Relaxed structures from a DFT study of one Ar atom in amorphous Al2SiO5

They can include metastable forms, forms that only their symmetry keeps from distorting, and reference structures, such as a clean host or a free molecule. Many lattices were held, and may come from another functional. Learned potentials proposed many of the starting structures, and made any amorphous part.

A cell of the film with one added Ar (28 Al, 1 Ar, 70 O and 14 Si atoms), relaxed in r2SCAN+rVV10:
113
Lattice="11.0831 -0.0884 0.2983 -0.0924 10.9986 0.2826 0.3009 0.2823 11.0026" pbc="T T T"
O 2.732 7.178 0.797
Si 1.609 8.342 0.797
O 4.75 0.042 0.981
O 0.129 1.493 0.955
Si 4.105 6.322 0.954
O 0.192 7.764 1.235
Al 6.71 7.764 1.254
Al 9.546 1.321 1.43
Al 1.673 1.97 1.393
O 8.909 10.668 1.374
O 5.223 7.163 1.729
O 9.474 4.867 1.754
O 2.052 9.531 1.78
O 7.092 3.273 1.891
O 3.901 5.054 1.912
Al 9.824 6.767 1.887
O 8.368 7.802 1.85
O 6.568 9.382 2.083
O 1.828 3.542 2.281
Al 8.317 9.466 2.447
O 4.41 2.58 2.612
Si 5.465 10.497 2.573
Si 3.411 3.812 2.733
O 6.485 0.661 2.878
O 2.078 0.917 2.932
Al 8.521 3.871 2.869
O 9.185 2.148 2.994
Al 6.074 2.323 2.969
Al 2.677 10.229 3.208
O 4.338 9.93 3.524
O 9.79 6.639 3.648
Al 0.974 4.217 3.822
O 7.681 5.054 3.872
O 1.275 5.901 3.99
O 8.789 9.762 4.053
O 3.135 4.084 4.314
Al 0.107 7.097 4.328
O 0.737 2.503 4.367
O 10.076 4.074 4.382
O 0.098 8.827 4.42
Si 1.384 0.886 4.513
Al 10.047 2.221 4.567
O 6.631 2.82 4.598
O 10.817 0.302 4.721
O 2.095 10.294 4.938
Al 9.089 5.559 4.954
Si 10.044 9.79 5.019
O 5.277 6.052 5.115
Al 6.577 4.635 5.211
Al 3.911 4.926 5.606
Al 7.189 1.644 5.808
O 3.981 8.249 5.799
O 6.731 8.287 5.76
Ar 4.444 0.994 5.855
O 8.966 1.966 5.955
O 10.214 6.482 6.04
O 6.969 10.939 5.974
O 1.732 1.2 6.104
Si 5.334 7.44 6.075
Al 2.536 9.082 6.224
O 7.875 5.158 6.3
O 5.221 3.978 6.366
Si 7.484 9.536 6.477
O 9.238 9.624 6.521
O 2.704 5.298 6.7
O 1.164 8.133 6.903
O 6.822 2.264 7.435
Si 1.07 1.213 7.551
O 5.418 6.936 7.602
Al 10.627 7.002 7.639
Al 9.138 2.237 7.708
O 2.719 9.844 7.843
Si 5.705 3.418 7.859
O 11.046 2.335 7.957
O 0.458 5.673 8.007
Al 8.039 5.189 8.097
Si 2.105 5.534 8.136
O 7.449 9.39 8.096
O 0.224 10.766 8.081
O 9.267 3.894 8.249
Al 9.557 10.086 8.447
O 8.91 6.668 8.473
Al 1.123 9.149 8.46
O 8.98 0.734 8.578
O 4.315 3.019 8.584
O 6.505 4.552 8.624
O 2.135 1.473 8.717
O 10.517 8.386 8.812
Al 10.997 3.928 8.863
O 1.962 4.032 8.898
O 2.811 6.734 8.894
Al 4.539 7.037 9.096
Si 2.937 2.734 9.388
Al 3.494 9.982 9.402
O 4.411 0.445 9.493
O 4.83 8.812 9.484
Al 6.546 9.277 9.585
Al 9.042 7.835 9.889
O 9.076 9.659 10.127
O 1.957 9.266 10.182
Al 8.638 0.301 10.375
O 6.758 10.852 10.444
Si 5.549 0.851 10.541
O 10.772 4.172 10.547
O 4.909 6.137 10.508
O 7.279 7.964 10.506
O 6.099 2.347 10.561
O 8.16 4.767 10.624
O 8.768 2.033 11.026
O 2.983 2.549 10.973
O 9.884 6.742 10.993
Al 7.457 3.252 11.137
Si 9.644 5.127 11.112

A cell of the film with one added Ar (28 Al, 1 Ar, 70 O and 14 Si atoms), relaxed in r2SCAN+rVV10:
113
Lattice="11.0831 -0.0884 0.2983 -0.0924 10.9986 0.2826 0.3009 0.2823 11.0026" pbc="T T T"
Ar 1.345 5.267 0.294
Si 1.64 8.465 0.821
O 2.961 7.522 0.926
O 4.748 0.014 0.96
O 0.135 1.506 0.989
Si 4.158 6.412 1.042
O 0.265 7.771 1.243
Al 6.789 7.749 1.262
O 8.924 10.685 1.348
Al 9.549 1.338 1.415
Al 1.685 1.951 1.433
O 9.465 4.855 1.723
O 5.414 7 1.836
O 8.448 7.84 1.83
O 1.915 9.73 1.771
O 7.105 3.25 1.882
Al 9.879 6.769 1.864
O 3.72 5.188 1.981
O 6.59 9.374 2.07
O 1.811 3.496 2.356
Al 8.345 9.496 2.435
O 4.425 2.677 2.526
Si 5.453 10.462 2.553
Si 3.387 3.857 2.744
O 6.426 0.649 2.884
Al 8.528 3.857 2.85
O 2.127 0.955 2.996
O 9.189 2.138 2.998
Al 6.054 2.323 2.95
Al 2.663 10.249 3.222
O 4.315 9.847 3.465
O 9.804 6.608 3.626
Al 0.977 4.2 3.884
O 7.681 5.01 3.874
O 1.273 5.89 4.021
O 8.813 9.837 4.033
O 3.139 4.06 4.336
Al 0.101 7.089 4.329
O 10.083 4.057 4.396
O 0.079 8.82 4.428
O 0.734 2.5 4.463
Si 1.438 0.903 4.566
Al 10.046 2.205 4.574
O 6.56 2.789 4.603
O 10.864 0.303 4.787
Al 9.081 5.539 4.947
Si 10.051 9.811 5.024
O 2.114 10.28 4.955
O 5.28 6.035 5.121
Al 6.561 4.605 5.21
Al 3.903 4.925 5.611
Al 7.123 1.61 5.81
O 4.003 8.225 5.821
O 6.749 8.257 5.765
O 8.912 1.926 5.93
O 10.195 6.479 6.032
O 6.83 10.908 5.978
O 1.914 1.216 6.129
Si 5.354 7.412 6.091
Al 2.561 9.066 6.226
O 7.858 5.146 6.292
O 5.19 3.968 6.372
Si 7.446 9.539 6.477
O 9.201 9.659 6.503
O 2.667 5.294 6.672
O 1.178 8.118 6.899
O 6.683 2.171 7.419
Si 1.125 1.203 7.523
O 5.444 6.907 7.621
Al 10.618 6.992 7.63
Al 9.211 2.207 7.658
O 2.728 9.84 7.835
O 11.082 2.323 7.871
Si 5.658 3.378 7.853
O 0.449 5.678 8.014
O 0.237 10.766 8.005
Al 8.025 5.162 8.087
Si 2.098 5.528 8.117
O 7.453 9.388 8.095
O 9.268 3.867 8.183
Al 1.126 9.153 8.438
Al 9.559 10.087 8.422
O 8.91 6.642 8.474
O 8.998 0.739 8.56
O 4.266 3.032 8.601
O 6.503 4.491 8.611
O 2.092 1.45 8.773
Al 10.994 3.912 8.817
O 10.51 8.393 8.781
O 1.919 4.006 8.857
O 2.838 6.713 8.864
Al 4.555 7.033 9.112
Si 2.901 2.726 9.406
Al 3.506 9.982 9.387
O 4.409 0.451 9.482
O 4.844 8.815 9.464
Al 6.554 9.28 9.584
Al 9.05 7.834 9.873
O 9.09 9.666 10.109
O 1.961 9.286 10.172
Al 8.644 0.31 10.357
O 6.765 10.86 10.43
Si 5.548 0.848 10.529
O 10.643 4.085 10.482
O 7.294 7.97 10.506
O 6.078 2.348 10.565
O 8.104 4.793 10.612
O 4.872 6.196 10.576
O 8.754 2.037 11.012
O 2.958 2.571 10.993
O 9.902 6.731 10.974
Al 7.44 3.254 11.121
Si 9.603 5.116 11.082

A cell of the film with one added Ar (28 Al, 1 Ar, 70 O and 14 Si atoms), relaxed in r2SCAN+rVV10:
113
Lattice="11.0831 -0.0884 0.2983 -0.0924 10.9986 0.2826 0.3009 0.2823 11.0026" pbc="T T T"
O 2.695 7.135 0.814
Si 1.606 8.331 0.809
O 4.745 0.057 0.992
O 0.151 1.55 0.969
Si 4.103 6.337 0.972
O 0.17 7.793 1.245
Al 6.698 7.792 1.234
O 8.95 10.671 1.339
Al 9.565 1.329 1.387
Al 1.726 1.961 1.381
O 5.189 7.25 1.713
O 9.462 4.89 1.757
O 8.357 7.82 1.817
O 2.078 9.494 1.807
O 7.076 3.297 1.883
Al 9.801 6.788 1.875
O 3.977 5.079 1.953
O 6.586 9.415 2.055
O 1.897 3.561 2.228
Al 8.331 9.484 2.416
O 4.404 2.59 2.642
Si 5.483 10.512 2.572
Si 3.446 3.858 2.788
O 6.504 0.679 2.863
O 2.127 0.89 2.889
O 9.116 2.104 2.943
Al 8.501 3.877 2.872
Al 6.072 2.334 2.972
Al 2.722 10.214 3.216
Al 0.763 4.194 3.528
O 4.38 9.929 3.541
O 9.72 6.682 3.647
O 1.169 5.856 3.721
O 7.637 5.075 3.856
O 8.791 9.753 4.031
O 0.655 2.44 4.086
O 9.966 4.04 4.25
Al 0.099 7.08 4.256
Si 1.372 0.89 4.44
O 3.227 4.155 4.357
O 0.099 8.803 4.44
Al 9.985 2.131 4.491
O 6.64 2.815 4.607
O 10.808 0.267 4.71
Al 9.055 5.582 4.928
O 2.107 10.319 4.942
Si 10.033 9.762 5.012
Al 6.574 4.642 5.21
O 5.311 6.082 5.166
Al 3.953 4.972 5.668
Al 7.195 1.657 5.83
O 3.997 8.278 5.807
O 6.74 8.309 5.757
O 1.683 1.314 6.028
O 8.99 1.958 5.962
Ar 0.792 4.139 6.037
O 10.279 6.431 6.018
O 6.875 10.964 5.985
Si 5.348 7.473 6.107
Al 2.559 9.115 6.234
O 7.898 5.151 6.287
O 5.246 3.971 6.371
Si 7.448 9.574 6.481
O 9.205 9.646 6.507
O 2.905 5.503 6.864
O 1.2 8.137 6.908
O 6.822 2.257 7.449
Si 1.097 1.206 7.523
O 5.44 7.008 7.647
Al 10.659 7.011 7.626
Al 9.19 2.234 7.731
Si 5.732 3.43 7.863
O 2.735 9.872 7.854
O 0.255 10.756 8.029
O 11.04 2.259 8.129
Al 8.079 5.191 8.082
O 0.501 5.765 8.144
O 7.423 9.414 8.092
O 9.334 3.914 8.229
Si 2.153 5.63 8.251
O 8.932 6.681 8.442
Al 9.577 10.088 8.429
Al 1.145 9.146 8.465
O 8.968 0.717 8.555
O 2.207 1.483 8.64
O 4.343 3.057 8.591
O 6.547 4.564 8.613
O 10.525 8.405 8.788
Al 11.05 3.94 8.919
O 1.989 4.06 8.901
O 2.811 6.832 9.042
Al 4.563 7.081 9.143
Si 2.968 2.737 9.365
Al 3.495 10.011 9.423
O 4.419 0.472 9.501
O 4.831 8.848 9.537
Al 6.547 9.3 9.588
Al 9.043 7.84 9.868
O 9.078 9.659 10.107
O 1.955 9.292 10.203
Al 8.641 0.303 10.353
O 4.931 6.145 10.534
O 7.279 7.969 10.486
O 6.762 10.869 10.455
Si 5.553 0.868 10.554
O 6.1 2.364 10.568
O 10.79 4.171 10.595
O 8.178 4.768 10.608
O 2.999 2.524 10.941
O 8.772 2.038 10.996
O 9.888 6.752 10.978
Al 7.461 3.263 11.136
Si 9.651 5.139 11.115

A cell of the film with one added Ar (28 Al, 1 Ar, 70 O and 14 Si atoms), relaxed in r2SCAN+rVV10:
113
Lattice="11.0831 -0.0884 0.2983 -0.0924 10.9986 0.2826 0.3009 0.2823 11.0026" pbc="T T T"
O 2.937 7.359 0.704
Si 1.656 8.357 0.785
Si 4.156 6.283 0.893
O 0.076 1.472 1.013
O 4.627 10.95 1.245
O 0.319 7.623 1.27
Al 6.743 7.705 1.286
Al 9.488 1.306 1.445
Al 1.623 1.946 1.441
O 8.846 10.661 1.38
O 3.624 5.035 1.725
O 9.465 4.846 1.771
O 5.363 6.885 1.766
O 1.999 9.583 1.773
O 7.075 3.286 1.895
Al 9.858 6.755 1.902
O 8.41 7.816 1.86
O 6.516 9.306 2.145
O 1.752 3.491 2.379
O 4.37 2.6 2.498
Al 8.278 9.469 2.471
Si 5.448 10.491 2.573
Si 3.368 3.828 2.703
O 6.488 0.676 2.791
Al 6.02 2.329 2.942
Al 8.495 3.854 2.898
O 2.047 0.917 2.981
O 9.118 2.093 3.016
Al 2.649 10.235 3.226
Ar 3.127 7.431 3.617
O 4.322 10.027 3.576
O 9.766 6.597 3.663
Al 0.75 4.129 3.79
O 7.62 5.029 3.901
O 1.122 5.735 4.145
O 8.793 9.787 4.058
O 3.346 4.158 4.265
O 9.945 4.001 4.367
Al 0.058 7.049 4.383
O 0.072 8.783 4.432
O 0.651 2.469 4.451
Si 1.393 0.875 4.564
Al 9.963 2.122 4.59
O 6.531 2.769 4.613
O 10.822 0.268 4.795
Al 9.017 5.544 4.979
Si 10.037 9.763 5.038
O 2.086 10.267 4.967
Al 6.537 4.588 5.249
O 5.295 6.075 5.199
Al 3.926 4.942 5.645
Al 7.08 1.589 5.837
O 6.822 8.224 5.803
O 6.841 10.886 5.947
O 8.875 1.913 5.981
O 1.878 1.224 6.115
O 10.123 6.49 6.073
O 4.121 8.337 6.055
Si 5.424 7.421 6.187
O 7.848 5.092 6.338
Al 2.587 9.1 6.272
O 5.194 3.979 6.425
Si 7.467 9.54 6.492
O 9.211 9.645 6.527
O 2.692 5.309 6.706
O 1.194 8.126 6.91
O 6.578 2.082 7.435
Si 1.126 1.2 7.531
Al 9.25 2.206 7.692
O 5.554 6.865 7.692
Al 10.591 6.981 7.664
O 11.097 2.333 7.899
Si 5.643 3.339 7.89
O 2.687 9.901 7.865
O 0.451 5.68 8.015
O 0.218 10.775 8.016
Al 8.026 5.136 8.142
Si 2.099 5.54 8.143
O 7.456 9.416 8.115
O 9.293 3.859 8.246
Al 1.106 9.161 8.445
Al 9.545 10.089 8.444
O 8.898 6.631 8.517
O 8.991 0.743 8.586
O 4.252 3.045 8.652
O 6.552 4.381 8.671
O 2.092 1.465 8.776
O 10.497 8.392 8.791
Al 11.019 3.922 8.871
O 1.923 4.033 8.906
O 2.826 6.724 8.905
Al 4.551 7.043 9.094
Si 2.885 2.736 9.439
Al 3.48 9.99 9.411
O 4.39 0.454 9.504
O 4.824 8.821 9.456
Al 6.535 9.278 9.593
Al 9.036 7.835 9.906
O 9.094 9.667 10.134
O 1.923 9.278 10.177
Al 8.621 0.304 10.374
O 6.75 10.85 10.447
O 4.975 6.109 10.457
O 7.28 7.983 10.53
Si 5.531 0.833 10.555
O 6.063 2.329 10.628
O 10.767 4.167 10.554
O 8.162 4.775 10.625
O 8.748 2.037 11.024
O 2.909 2.558 11.021
O 9.892 6.745 11.016
Al 7.432 3.262 11.131
Si 9.643 5.122 11.127

A cell of the film (28 Al, 70 O and 14 Si atoms), relaxed in r2SCAN+rVV10:
112
Lattice="10.8393 -0.0528 -0.0692 -0.0423 11.0346 0.3796 -0.0398 0.3741 11.6081" pbc="T T T"
Al 4.519 9.606 0.36
O 4.185 0.283 0.524
O 2.967 8.884 0.533
Si 4.441 4.258 0.629
O 5.691 5.253 0.711
O 6.981 7.522 0.697
O 7.447 0.576 0.844
O 0.269 8.76 0.826
Al 9.789 9.835 0.856
O 10.226 0.45 0.952
Si 0.464 4.017 1.415
Si 1.705 8.959 1.534
O 0.24 5.543 1.707
O 10.096 2.982 1.807
O 5.445 9.475 1.875
O 6.983 2.931 2.034
O 1.761 3.274 1.988
Al 6.96 8.627 1.982
O 8.623 9.258 2.066
Si 7.237 1.384 2.165
Si 10.148 1.418 2.188
O 4.376 3.882 2.263
O 1.555 10.298 2.416
O 2.026 7.734 2.705
Al 4.491 10.909 2.691
O 6.066 0.63 3.047
O 3.305 1.217 3.03
O 8.684 1.225 3.033
Al 3.08 2.954 3.03
Al 6.018 3.888 3.071
Al 0.63 6.58 3.052
Al 1.871 0.185 3.454
O 0.2 1.051 3.579
O 6.733 5.32 3.592
O 7.247 7.908 3.644
O 10.242 7.452 3.68
Al 8.977 8.545 3.69
O 3.657 9.767 3.818
O 4.783 7.047 3.94
Al 3.347 7.996 3.949
O 1.484 5.522 4.139
Si 6.306 6.681 4.29
O 5.515 2.812 4.393
Al 9.327 0.584 4.635
O 3.007 3.519 4.787
O 9.008 9.88 4.809
Al 6.015 0.952 4.856
Si 1.901 4.726 5.425
O 7.736 1.156 5.549
O 5.443 10.288 5.577
O 2.082 10.886 5.559
Si 4.458 3.109 5.733
O 2.964 8.243 5.687
Al 3.643 9.946 5.714
O 6.747 6.551 5.883
O 4.699 1.484 6.024
O 5.061 4.544 6.187
O 0.775 4.082 6.377
O 10.267 11.161 6.449
O 2.75 5.693 6.455
Al 9.149 9.675 6.656
O 9.309 7.891 6.762
O 7.457 9.453 6.98
Al 1.073 10.726 7.013
Al 7.515 7.663 7.082
Al 6.519 4.991 7.159
Al 2.174 7.513 7.163
Al 7.604 1.71 7.315
O 3.571 3.021 7.277
O 7.186 3.38 7.35
Al 5.763 9.868 7.3
Al 3.675 1.085 7.482
O 1.075 9.003 7.478
O 3.942 10.322 7.514
O 1.897 0.934 7.683
Al 3.687 4.76 7.686
O 6.325 0.359 7.837
O 0.682 6.579 7.802
O 5.779 8.12 7.893
Al 0.719 4.816 7.98
O 7.691 6.141 8.092
Al 10.498 7.973 8.118
O 8.864 1.133 8.38
O 5.13 5.57 8.38
O 3.304 7.433 8.506
O 9.728 9.715 8.469
Si 4.83 7.163 8.816
O 0.275 3.144 8.943
O 2.304 4.738 8.903
O 4.255 1.163 9.241
Al 1.272 1.669 9.153
O 9.673 4.901 9.243
Si 5.757 0.453 9.368
Si 8.627 6.164 9.441
O 9.559 7.429 9.521
Si 9.625 10.962 9.473
O 0.264 0.426 9.725
O 6.629 1.581 10.041
Si 10.144 3.611 10.098
O 5.324 7.271 10.346
O 2.309 2.411 10.419
O 5.452 10.114 10.521
Al 2.186 4.213 10.557
O 7.656 5.922 10.695
O 9.08 2.722 10.781
Al 8.08 1.323 10.919
Al 3.924 1.866 10.897
O 8.822 10.717 10.932
O 0.464 4.215 11.288
O 4.685 3.32 11.366
Si 6.422 6.713 11.407
O 3.021 5.223 11.675

A cell of the film with one added Ar (28 Al, 1 Ar, 70 O and 14 Si atoms), relaxed in r2SCAN+rVV10:
113
Lattice="10.8393 -0.0528 -0.0692 -0.0423 11.0346 0.3796 -0.0398 0.3741 11.6081" pbc="T T T"
O 2.931 5.028 0.166
Al 4.535 9.631 0.366
O 4.222 0.328 0.532
O 2.978 8.923 0.536
Si 4.31 4.382 0.656
O 5.661 5.223 0.666
O 6.936 7.507 0.728
O 7.461 0.561 0.831
O 0.276 8.753 0.82
Al 9.785 9.816 0.845
O 10.232 0.42 0.951
Si 0.484 4.004 1.397
Si 1.709 8.963 1.53
O 0.23 5.516 1.737
O 10.116 2.958 1.776
O 5.445 9.49 1.885
O 6.967 2.915 1.994
O 1.774 3.259 1.993
Al 6.953 8.629 1.995
O 8.624 9.235 2.058
Si 7.248 1.371 2.151
Si 10.159 1.402 2.175
O 4.362 3.873 2.243
O 1.558 10.299 2.416
O 2.029 7.734 2.697
Al 4.496 10.915 2.705
O 6.079 0.625 3.045
O 3.314 1.211 3.043
O 8.69 1.221 3.02
Al 3.082 2.943 3.043
Al 6.014 3.88 3.037
Al 0.64 6.57 3.058
Al 1.877 0.174 3.459
O 6.684 5.34 3.534
O 0.204 1.044 3.576
O 10.246 7.437 3.684
O 7.246 7.911 3.654
Al 8.984 8.535 3.687
O 3.651 9.771 3.823
O 4.775 7.064 3.954
Al 3.335 8 3.955
O 1.515 5.548 4.17
Si 6.297 6.684 4.286
O 5.53 2.815 4.375
Al 9.34 0.585 4.628
Ar 9.204 4.049 4.671
O 3.037 3.531 4.786
O 9.022 9.878 4.797
Al 6.029 0.941 4.851
Si 1.946 4.737 5.444
O 7.741 1.144 5.546
O 5.447 10.282 5.576
O 2.084 10.879 5.563
Si 4.485 3.109 5.727
O 2.959 8.244 5.693
Al 3.647 9.943 5.721
O 6.764 6.532 5.871
O 4.717 1.482 6.012
O 5.087 4.539 6.192
O 0.858 4.064 6.411
O 10.27 11.156 6.447
O 2.791 5.697 6.485
Al 9.155 9.663 6.641
O 9.318 7.875 6.746
O 7.462 9.444 6.965
Al 1.072 10.713 7.014
Al 7.524 7.653 7.073
Al 6.54 4.986 7.165
Al 2.184 7.506 7.174
Al 7.609 1.704 7.307
O 3.597 3.013 7.269
Al 5.773 9.869 7.303
O 7.192 3.371 7.357
Al 3.675 1.09 7.472
O 1.071 8.989 7.479
O 3.951 10.326 7.517
O 1.896 0.933 7.667
Al 3.722 4.742 7.707
O 6.329 0.365 7.847
O 0.703 6.555 7.828
O 5.79 8.117 7.887
Al 0.799 4.791 8.017
O 7.708 6.134 8.091
Al 10.498 7.952 8.114
O 8.847 1.117 8.388
O 5.152 5.576 8.388
O 9.708 9.694 8.45
O 3.312 7.446 8.513
Si 4.836 7.169 8.812
O 0.262 3.155 8.915
O 2.375 4.697 8.955
Al 1.223 1.654 9.123
O 4.252 1.177 9.238
O 9.662 4.903 9.308
Si 5.76 0.484 9.376
Si 8.628 6.163 9.455
O 9.553 7.434 9.52
Si 9.604 10.932 9.46
O 0.249 0.385 9.69
O 6.615 1.623 10.061
Si 10.181 3.611 10.117
O 5.311 7.295 10.348
O 2.217 2.328 10.42
O 5.468 10.143 10.532
Al 2.338 4.162 10.63
O 7.637 5.943 10.698
O 9.127 2.69 10.781
Al 8.091 1.321 10.903
Al 3.841 1.846 10.878
O 8.809 10.696 10.924
O 4.282 3.488 11.227
O 0.518 4.193 11.289
Si 6.399 6.719 11.403

A cell of the film with one added Ar (28 Al, 1 Ar, 70 O and 14 Si atoms), relaxed in r2SCAN+rVV10:
113
Lattice="10.8393 -0.0528 -0.0692 -0.0423 11.0346 0.3796 -0.0398 0.3741 11.6081" pbc="T T T"
Al 4.517 9.624 0.37
O 4.192 0.299 0.533
Si 4.48 4.221 0.631
O 2.955 8.935 0.577
O 5.695 5.256 0.722
O 6.975 7.528 0.681
O 7.45 0.582 0.84
O 0.254 8.806 0.88
Al 9.771 9.868 0.873
O 10.228 0.476 0.965
Si 0.466 4.022 1.425
Si 1.694 8.998 1.578
O 0.25 5.552 1.705
O 10.085 3.005 1.819
O 5.447 9.481 1.876
O 6.993 2.934 2.035
O 1.752 3.271 2.009
Al 6.955 8.625 1.976
O 8.61 9.271 2.071
Si 7.237 1.385 2.164
Si 10.143 1.442 2.202
O 4.397 3.858 2.265
O 1.545 10.327 2.464
O 2.016 7.748 2.719
Al 4.49 10.915 2.698
O 6.067 0.632 3.048
O 3.309 1.222 3.047
O 8.68 1.232 3.038
Al 3.086 2.956 3.029
Al 6.032 3.881 3.084
Al 0.624 6.585 3.058
Al 1.86 0.224 3.486
O 0.191 1.085 3.601
O 6.742 5.318 3.594
O 7.242 7.908 3.637
O 10.228 7.45 3.681
Al 8.97 8.551 3.692
O 3.675 9.765 3.821
O 4.78 7.035 3.921
Al 3.356 7.999 3.942
O 1.475 5.514 4.135
Si 6.304 6.681 4.283
O 5.535 2.808 4.407
Al 9.332 0.594 4.639
O 3.014 3.515 4.783
O 9.009 9.891 4.804
Al 6.02 0.944 4.859
Si 1.9 4.713 5.416
O 7.741 1.15 5.554
O 5.452 10.279 5.58
O 2.088 10.887 5.573
Si 4.462 3.101 5.733
O 2.965 8.239 5.674
Al 3.648 9.941 5.713
O 6.735 6.559 5.875
O 4.688 1.471 6.013
O 5.054 4.545 6.179
O 0.781 4.055 6.367
O 2.745 5.682 6.445
O 10.274 11.162 6.447
Al 9.15 9.681 6.649
O 9.31 7.896 6.735
O 7.463 9.451 6.983
Al 1.072 10.715 7.023
Al 6.515 4.98 7.144
Al 2.168 7.497 7.134
Al 7.522 7.657 7.075
Al 7.603 1.701 7.317
O 3.58 3.014 7.276
O 7.173 3.367 7.34
Al 5.769 9.858 7.302
Al 3.675 1.075 7.479
O 1.077 8.987 7.469
O 3.947 10.311 7.516
O 1.898 0.926 7.691
Al 3.691 4.758 7.677
O 6.326 0.351 7.834
O 0.664 6.562 7.759
O 5.803 8.114 7.909
Al 0.726 4.804 7.963
O 7.693 6.109 8.056
Al 10.489 7.963 8.097
O 8.868 1.135 8.382
O 5.138 5.558 8.378
O 3.323 7.421 8.45
O 9.749 9.725 8.462
Si 4.837 7.151 8.805
O 2.307 4.736 8.893
O 0.279 3.151 8.951
O 4.256 1.155 9.238
Al 1.279 1.671 9.159
O 9.677 4.915 9.265
Si 5.756 0.443 9.364
Si 8.598 6.154 9.421
O 9.478 7.453 9.465
Si 9.632 10.965 9.475
O 0.266 0.435 9.736
O 6.628 1.574 10.031
Si 10.145 3.617 10.106
O 2.328 2.415 10.415
O 5.285 7.26 10.351
Al 2.18 4.21 10.549
O 5.445 10.11 10.526
Ar 1.365 7.289 10.648
O 7.622 5.92 10.671
O 9.074 2.73 10.781
Al 8.076 1.332 10.912
Al 3.945 1.871 10.892
O 8.824 10.726 10.934
O 0.468 4.203 11.3
O 4.756 3.296 11.365
Si 6.404 6.716 11.402
O 3.047 5.156 11.688

A cell of the film with one added Ar (28 Al, 1 Ar, 70 O and 14 Si atoms), relaxed in r2SCAN+rVV10:
113
Lattice="10.8393 -0.0528 -0.0692 -0.0423 11.0346 0.3796 -0.0398 0.3741 11.6081" pbc="T T T"
O 2.971 5.01 0.167
Al 4.564 9.549 0.445
O 4.177 0.263 0.519
O 3 8.854 0.505
O 5.67 5.109 0.614
Si 4.296 4.303 0.728
O 0.296 8.71 0.751
Al 9.797 9.74 0.797
O 10.17 0.352 0.936
O 7.489 0.588 0.867
O 6.44 7.559 0.902
Si 0.555 3.969 1.354
Si 1.721 8.954 1.471
O 10.174 2.92 1.709
O 0.281 5.466 1.74
O 1.842 3.196 1.903
O 6.979 2.965 2.022
O 8.595 9.149 1.971
O 5.434 9.589 1.997
Si 10.183 1.373 2.134
Al 6.889 8.674 2.074
Si 7.27 1.424 2.167
O 4.387 3.844 2.333
O 1.547 10.324 2.305
O 2.01 7.752 2.645
Al 4.467 10.954 2.713
O 6.086 0.672 3.031
O 3.342 1.194 3.042
O 8.724 1.272 3.024
Al 0.65 6.575 3.018
Al 3.045 2.925 3.107
Al 6.035 3.873 3.137
Al 1.925 0.104 3.407
O 0.234 1.002 3.526
O 6.712 5.353 3.595
O 10.227 7.412 3.617
Al 8.997 8.526 3.636
O 7.255 7.946 3.694
O 3.543 9.764 3.787
Al 3.279 7.954 3.931
O 4.784 7.11 3.951
O 1.592 5.759 4.211
Si 6.295 6.717 4.291
O 5.778 2.797 4.533
Al 9.443 0.584 4.576
O 2.794 3.488 4.718
O 9.112 9.885 4.715
Al 6.104 0.848 4.812
Si 1.896 4.688 5.34
O 7.808 1.045 5.522
O 5.405 10.223 5.488
O 2.08 10.867 5.53
O 2.933 8.216 5.669
Al 3.612 9.914 5.679
O 6.778 6.604 5.889
O 5.088 4.696 6.098
O 5.091 1.398 6.2
Si 5.276 3.066 6.151
O 0.713 4.112 6.29
O 10.311 11.165 6.425
O 2.664 5.603 6.535
Al 9.169 9.675 6.56
O 9.349 7.885 6.715
O 7.448 9.428 6.773
Al 1.121 10.779 7.005
O 6.784 3.219 7.063
Al 6.488 5.209 7.12
Al 2.142 7.539 7.143
Al 7.581 7.694 7.077
Al 5.767 9.83 7.23
Al 7.531 1.526 7.255
O 4.02 2.994 7.389
O 2.001 1.081 7.548
Al 3.799 1.085 7.482
O 1.065 9.05 7.482
O 3.952 10.319 7.459
Al 3.776 4.742 7.615
O 0.705 6.596 7.847
Al 0.99 4.856 7.858
O 5.852 8.167 7.976
O 7.733 6.159 8.112
Al 10.507 7.999 8.094
O 8.862 1.186 8.291
O 5.133 5.688 8.3
O 6.372 11.184 8.301
O 3.293 7.539 8.44
O 9.595 9.706 8.381
O 0.252 3.334 8.835
Si 4.787 7.241 8.809
O 2.481 4.659 8.911
Al 1.203 1.782 8.956
O 4.335 1.053 9.274
Si 5.817 0.296 9.443
O 0.294 0.422 9.422
Si 9.604 10.976 9.353
Si 8.6 6.291 9.544
O 9.627 7.476 9.51
O 9.403 4.909 9.606
Ar 6.618 3.951 9.953
O 6.759 1.378 10.071
Si 10.208 3.654 10.115
O 2.209 2.315 10.293
O 5.094 7.247 10.379
Al 2.403 4.141 10.607
O 5.494 9.983 10.613
O 9.31 2.54 10.724
O 7.604 6.435 10.778
Al 3.767 1.745 10.859
O 8.91 10.674 10.859
Al 8.215 1.247 10.97
O 0.584 4.204 11.248
O 4.181 3.372 11.335
Si 6.199 6.792 11.461
